Relaxed surfaces of Ba2Ge3Sn3 (P-6m2)

Miller indices refer to the conventional cell with roughly a = 7.1 Å, c = 5.3 Å. A slab's termination, or an adsorbate's site, needn't be the most stable one. Unless it was free, the lattice is the bulk crystal's, which may come from another functional.

A (10-10) slab (6 Ba, 9 Ge and 9 Sn atoms), relaxed in r2SCAN with the first 8 atoms held:
24
Lattice="5.472 0 0 0 7.0917 0 0 0 32.1776" pbc="T T F"
Ba 0 0 14.042
Ge 0 3.546 14.586
Sn 2.736 2.075 15.24
Sn 2.736 5.016 15.24
Ge 0 2.245 16.84
Ge 0 4.847 16.84
Sn 2.736 3.546 17.787
Ba 2.736 0 18.136
Ba 0 3.546 8.2
Ge 0 0 8.461
Sn 2.736 1.433 9.005
Sn 2.736 5.659 9.005
Ge 0 1.292 10.726
Ge 0 5.8 10.726
Sn 2.736 0 11.596
Ba 2.736 3.546 12.002
Ba 0 3.546 20.189
Ge 0 0 20.688
Sn 2.736 1.436 21.389
Sn 2.736 5.656 21.389
Ge 0 1.274 22.993
Ge 0 5.817 22.993
Sn 2.736 0 23.999
Ba 2.736 3.546 24.067

A (10-11) slab (6 Ba, 9 Ge and 9 Sn atoms), relaxed in r2SCAN with the first 8 atoms held:
24
Lattice="7.0917 0 0 3.5458 8.2257 0 0 0 27.0785" pbc="T T F"
Sn 1.47 2.454 11.986
Sn 5.621 2.454 11.986
Ba 3.546 5.169 13.231
Ge 7.092 4.762 13.594
Sn 7.092 0.552 13.68
Ba 3.546 0.292 13.912
Ge 5.791 3.079 15.093
Ge 8.393 3.079 15.093
Sn 5.021 7.401 7.909
Sn 9.162 7.401 7.909
Ba 3.546 1.75 9.284
Sn 3.546 5.346 9.344
Ge 7.092 1.275 9.466
Ba 7.092 5.185 10.115
Ge 4.862 7.684 10.946
Ge 9.322 7.684 10.946
Sn 5.594 6.09 16.066
Sn 8.59 6.09 16.066
Ba 7.092 0.495 17.27
Ge 3.546 0.005 17.584
Ba 3.546 3.656 17.677
Sn 7.092 4.11 17.956
Ge 5.785 6.497 18.969
Ge 8.399 6.497 18.969

A (0001) slab (6 Ba, 9 Ge and 9 Sn atoms), relaxed in r2SCAN with the first 8 atoms held:
24
Lattice="7.0917 0 0 -3.5458 6.1416 0 0 0 29.4801" pbc="T T F"
Sn 1.47 0.849 13.372
Sn 5.621 0.849 13.372
Ba 0 4.094 13.372
Sn 3.546 4.444 13.372
Ge 0 1.502 16.108
Ba 3.546 2.047 16.108
Ge -2.245 5.39 16.108
Ge 2.245 5.39 16.108
Sn 1.469 0.848 8.024
Sn 5.623 0.848 8.024
Sn 3.546 4.445 8.024
Ba 0 4.094 8.45
Ge 0 1.521 10.64
Ge -2.228 5.381 10.64
Ge 2.228 5.381 10.64
Ba 3.546 2.047 10.781
Ba 0 4.094 18.593
Sn 1.507 0.87 18.864
Sn 5.585 0.87 18.864
Sn 3.546 4.401 18.864
Ge 0 1.491 21.363
Ge -2.255 5.396 21.363
Ge 2.255 5.396 21.363
Ba 3.546 2.047 21.474

A (20-21) slab (8 Ba, 12 Ge and 12 Sn atoms), relaxed in r2SCAN with the first 9 atoms held:
32
Lattice="7.0917 0 0 3.5458 12.5496 0 0 0 26.5683" pbc="T T F"
Ge 7.092 5.507 11.347
Sn 7.092 1.555 12.799
Ba 3.546 1.384 13.104
Ge 1.301 4.404 13.312
Ge 5.791 4.404 13.312
Sn 5.621 7.573 13.256
Sn 8.562 7.573 13.256
Ba 3.546 10.546 13.55
Ge 7.092 10.279 14.025
Sn 4.994 10.724 7.893
Sn 9.189 10.724 7.893
Ba 3.546 0.968 8.448
Ge 7.092 0.689 8.676
Sn 3.546 9.219 9.932
Sn 1.44 2.866 10.54
Sn 5.652 2.866 10.54
Ba 7.092 9.452 10.614
Ge 4.841 12.121 10.645
Ge 9.342 12.121 10.645
Ba 3.546 5.785 10.983
Ba 3.546 5.867 15.613
Sn 7.092 6.641 15.698
Sn 5.606 12.504 15.903
Sn 8.578 12.504 15.903
Ge 5.796 9.289 16.065
Ge 8.388 9.289 16.065
Ba 7.092 2.853 16.224
Ge 3.546 2.552 16.591
Sn 7.092 11.1 18.184
Ba 3.546 11.066 18.273
Ge 2.267 1.362 18.453
Ge 4.825 1.362 18.453
